Relaxed surfaces of Ce3Co2B2N3 (I4/mmm)

Miller indices refer to the conventional cell with roughly a = 3.6 Å, c = 19.8 Å. A slab's termination, or an adsorbate's site, needn't be the most stable one. Unless it was free, the lattice is the bulk crystal's, which may come from another functional.

A (001) slab (2 B, 3 Ce, 2 Co and 3 N atoms, net moment 1.8 μB), relaxed in RPBE with the first 6 atoms held:
10
Lattice="3.6416 0 0 0 3.6416 0 0 0 23.0628" pbc="T T F"
N 0 0 6.516
Ce 1.821 1.821 6.746
B 0 0 8.01
Co 1.821 0 9.078
Co 0 1.821 9.078
B 1.821 1.821 10.117
Ce 0 0 11.414
N 1.821 1.821 11.643
N 0 0 13.846
Ce 1.821 1.821 13.953

A (001) slab (2 B, 3 Ce, 2 Co and 3 N atoms, net moment 1.8 μB), relaxed in RPBE with the first 5 atoms held:
10
Lattice="3.6416 0 0 0 3.6416 0 0 0 23.0628" pbc="T T F"
Ce 1.821 1.821 6.614
N 0 0 6.709
N 1.821 1.821 8.946
Ce 0 0 9.131
B 1.821 1.821 10.446
Co 1.821 0 11.511
Co 0 1.821 11.511
B 0 0 12.579
Ce 1.821 1.821 13.844
N 0 0 14.074

A (001) slab with H added as an adsorbate (4 B, 6 Ce, 4 Co, 1 H and 6 N atoms, net moment 0.1 μB), relaxed in RPBE with the first 12 atoms held:
21
Lattice="3.6416 3.6416 0 -3.6416 3.6416 0 0 0 23.0628" pbc="T T F"
N 0 0 6.516
N 0 3.642 6.516
Ce -1.821 1.821 6.746
Ce 1.821 1.821 6.746
B 0 0 8.01
B 0 3.642 8.01
Co 0 1.821 9.078
Co -1.821 3.642 9.078
Co 1.821 3.642 9.078
Co 0 5.462 9.078
B -1.821 1.821 10.117
B 1.821 1.821 10.117
Ce 0 0 11.371
Ce 0 3.642 11.417
N -1.821 1.821 11.642
N 1.821 1.821 11.642
Ce -1.821 1.821 13.929
Ce 1.821 1.821 13.929
N 0 3.642 13.854
N 0 0 14.093
H 0 0 15.144

A (001) slab with H added as an adsorbate (4 B, 6 Ce, 4 Co, 1 H and 6 N atoms, net moment 3.6 μB), relaxed in RPBE with the first 10 atoms held:
21
Lattice="3.6416 3.6416 0 -3.6416 3.6416 0 0 0 23.0628" pbc="T T F"
Ce -1.821 1.821 6.614
Ce 1.821 1.821 6.614
N 0 0 6.709
N 0 3.642 6.709
N -1.821 1.821 8.946
N 1.821 1.821 8.946
Ce 0 0 9.131
Ce 0 3.642 9.131
B -1.821 1.821 10.446
B 1.821 1.821 10.446
Co 0 1.807 11.533
Co -1.825 3.642 11.529
Co 1.825 3.642 11.529
Co 0 5.477 11.549
B 0 0.025 12.587
B 0 3.625 12.595
Ce -1.801 5.447 13.796
Ce 1.801 5.447 13.796
N 0 3.606 14.089
N 0 7.128 14.168
H 0 0.482 14.993

A (001) slab with H added as an adsorbate (4 B, 6 Ce, 4 Co, 1 H and 6 N atoms, net moment 0.4 μB), relaxed in RPBE with the first 10 atoms held:
21
Lattice="3.6416 3.6416 0 -3.6416 3.6416 0 0 0 23.0628" pbc="T T F"
Ce -1.821 1.821 6.614
Ce 1.821 1.821 6.614
N 0 0 6.709
N 0 3.642 6.709
N -1.821 1.821 8.946
N 1.821 1.821 8.946
Ce 0 0 9.131
Ce 0 3.642 9.131
B -1.821 1.821 10.446
B 1.821 1.821 10.446
Co -0.001 1.811 11.544
Co -1.831 3.64 11.544
Co 1.831 3.642 11.532
Co 0.001 5.473 11.532
B 3.621 3.621 12.588
B 0.013 3.654 12.596
Ce -1.794 1.847 13.794
Ce 1.819 1.819 13.79
N 0.034 3.676 14.091
N 0.11 0.11 14.17
H 3.351 3.351 15.04

A (001) slab with CH3 added as an adsorbate (4 B, 1 C, 6 Ce, 4 Co, 3 H and 6 N atoms, net moment 3.1 μB), relaxed in RPBE with the first 10 atoms held:
24
Lattice="3.6416 3.6416 0 -3.6416 3.6416 0 0 0 23.0628" pbc="T T F"
Ce -1.821 1.821 6.614
Ce 1.821 1.821 6.614
N 0 0 6.709
N 0 3.642 6.709
N -1.821 1.821 8.946
N 1.821 1.821 8.946
Ce 0 0 9.131
Ce 0 3.642 9.131
B -1.821 1.821 10.446
B 1.821 1.821 10.446
Co 0.011 1.82 11.494
Co 1.82 3.63 11.489
Co -1.822 3.653 11.491
Co -0.012 5.462 11.486
B 0 3.643 12.518
B -0.001 7.281 12.518
Ce -1.82 1.821 13.816
N 0.003 3.665 13.996
N -0.012 7.256 13.996
Ce 1.814 1.818 14.115
C 1.71 1.795 16.602
H 0.672 1.874 16.966
H 2.283 2.643 17.018
H -1.497 4.504 17.001
